Relaxed structures: SrNi2Si2N

In SrNi2Si2N, one Sr atom in 5 was replaced by Ca, Ba or La. All runs used one cell of 30 atoms, in which the atoms and the lattice relaxed.

SrNi2Si2N (I4/mmm), relaxed in HSE06:
{"group": "I4/mmm", "cell": {"a": 3.815, "c": 11.823}, "sites": [["N", "2b", 0, 0, 0.5], ["Ni", "4d", 0, 0.5, 0.25], ["Si", "4e", 0, 0, 0.3544], ["Sr", "2a", 0, 0, 0]]}

Ca substituting for Sr in SrNi2Si2N (I4/mmm), 1 in 5, relaxed in r2SCAN:
{"group": "I4/m", "cell": {"a": 8.493, "c": 11.874}, "sites": [["Ca", "2a", 0, 0, 0], ["N", "2b", 0, 0, 0.5], ["N", "8h", 0.0967, 0.7095, 0], ["Ni", "4d", 0, 0.5, 0.25], ["Ni", "16i", 0.1006, 0.2005, 0.2517], ["Si", "4e", 0, 0, 0.3549], ["Si", "16i", 0.0984, 0.7034, 0.1454], ["Sr", "8h", 0.099, 0.6992, 0.5]]}

Ca substituting for Sr in SrNi2Si2N (I4/mmm), 1 in 5, relaxed in PBEsol:
{"group": "I4/m", "cell": {"a": 8.428, "c": 11.901}, "sites": [["Ca", "2a", 0, 0, 0], ["N", "2b", 0, 0, 0.5], ["N", "8h", 0.0967, 0.7097, 0], ["Ni", "4d", 0, 0.5, 0.25], ["Ni", "16i", 0.1006, 0.2005, 0.2518], ["Si", "4e", 0, 0, 0.3551], ["Si", "16i", 0.0984, 0.7033, 0.1453], ["Sr", "8h", 0.0989, 0.6992, 0.5]]}

Ca substituting for Sr in SrNi2Si2N (I4/mmm), 1 in 5, relaxed in HSE06:
{"group": "I4/m", "cell": {"a": 8.464, "c": 11.871}, "sites": [["Ca", "2a", 0, 0, 0], ["N", "2b", 0, 0, 0.5], ["N", "8h", 0.0967, 0.7095, 0], ["Ni", "4d", 0, 0.5, 0.25], ["Ni", "16i", 0.1005, 0.2004, 0.2517], ["Si", "4e", 0, 0, 0.3553], ["Si", "16i", 0.0985, 0.7034, 0.145], ["Sr", "8h", 0.0988, 0.6992, 0.5]]}

Ba substituting for Sr in SrNi2Si2N (I4/mmm), 1 in 5, relaxed in r2SCAN:
{"group": "I4/m", "cell": {"a": 8.632, "c": 11.795}, "sites": [["Ba", "2a", 0, 0, 0], ["N", "2b", 0, 0, 0.5], ["N", "8h", 0.1034, 0.6899, 0], ["Ni", "4d", 0, 0.5, 0.25], ["Ni", "16i", 0.0996, 0.1999, 0.2486], ["Si", "4e", 0, 0, 0.353], ["Si", "16i", 0.1015, 0.6966, 0.1465], ["Sr", "8h", 0.1016, 0.701, 0.5]]}

Ba substituting for Sr in SrNi2Si2N (I4/mmm), 1 in 5, relaxed in PBEsol:
{"group": "I4/m", "cell": {"a": 8.563, "c": 11.812}, "sites": [["Ba", "2a", 0, 0, 0], ["N", "2b", 0, 0, 0.5], ["N", "8h", 0.1034, 0.6898, 0], ["Ni", "4d", 0, 0.5, 0.25], ["Ni", "16i", 0.0996, 0.1998, 0.2485], ["Si", "4e", 0, 0, 0.3531], ["Si", "16i", 0.1015, 0.697, 0.1464], ["Sr", "8h", 0.1016, 0.701, 0.5]]}

Ba substituting for Sr in SrNi2Si2N (I4/mmm), 1 in 5, relaxed in HSE06:
{"group": "I4/m", "cell": {"a": 8.602, "c": 11.785}, "sites": [["Ba", "2a", 0, 0, 0], ["N", "2b", 0, 0, 0.5], ["N", "8h", 0.1034, 0.69, 0], ["Ni", "4d", 0, 0.5, 0.25], ["Ni", "16i", 0.0996, 0.1999, 0.2487], ["Si", "4e", 0, 0, 0.3536], ["Si", "16i", 0.1014, 0.6966, 0.146], ["Sr", "8h", 0.1016, 0.7009, 0.5]]}

La substituting for Sr in SrNi2Si2N (I4/mmm), 1 in 5, relaxed in r2SCAN:
{"group": "I4/m", "cell": {"a": 8.563, "c": 11.822}, "sites": [["La", "2a", 0, 0, 0], ["N", "2b", 0, 0, 0.5], ["N", "8h", 0.0992, 0.704, 0], ["Ni", "4d", 0, 0.5, 0.25], ["Ni", "16i", 0.0996, 0.2, 0.2497], ["Si", "4e", 0, 0, 0.3538], ["Si", "16i", 0.1005, 0.7003, 0.1468], ["Sr", "8h", 0.0976, 0.7002, 0.5]]}

La substituting for Sr in SrNi2Si2N (I4/mmm), 1 in 5, relaxed in PBEsol:
{"group": "I4/m", "cell": {"a": 8.502, "c": 11.825}, "sites": [["La", "2a", 0, 0, 0], ["N", "2b", 0, 0, 0.5], ["N", "8h", 0.0991, 0.7044, 0], ["Ni", "4d", 0, 0.5, 0.25], ["Ni", "16i", 0.0995, 0.1999, 0.2497], ["Si", "4e", 0, 0, 0.3538], ["Si", "16i", 0.1005, 0.7005, 0.1467], ["Sr", "8h", 0.0975, 0.7002, 0.5]]}

La substituting for Sr in SrNi2Si2N (I4/mmm), 1 in 5, relaxed in HSE06:
{"group": "I4/m", "cell": {"a": 8.522, "c": 11.827}, "sites": [["La", "2a", 0, 0, 0], ["N", "2b", 0, 0, 0.5], ["N", "8h", 0.0995, 0.7042, 0], ["Ni", "4d", 0, 0.5, 0.25], ["Ni", "16i", 0.0994, 0.1999, 0.2496], ["Si", "4e", 0, 0, 0.3546], ["Si", "16i", 0.1005, 0.7004, 0.1461], ["Sr", "8h", 0.0974, 0.7001, 0.5]]}
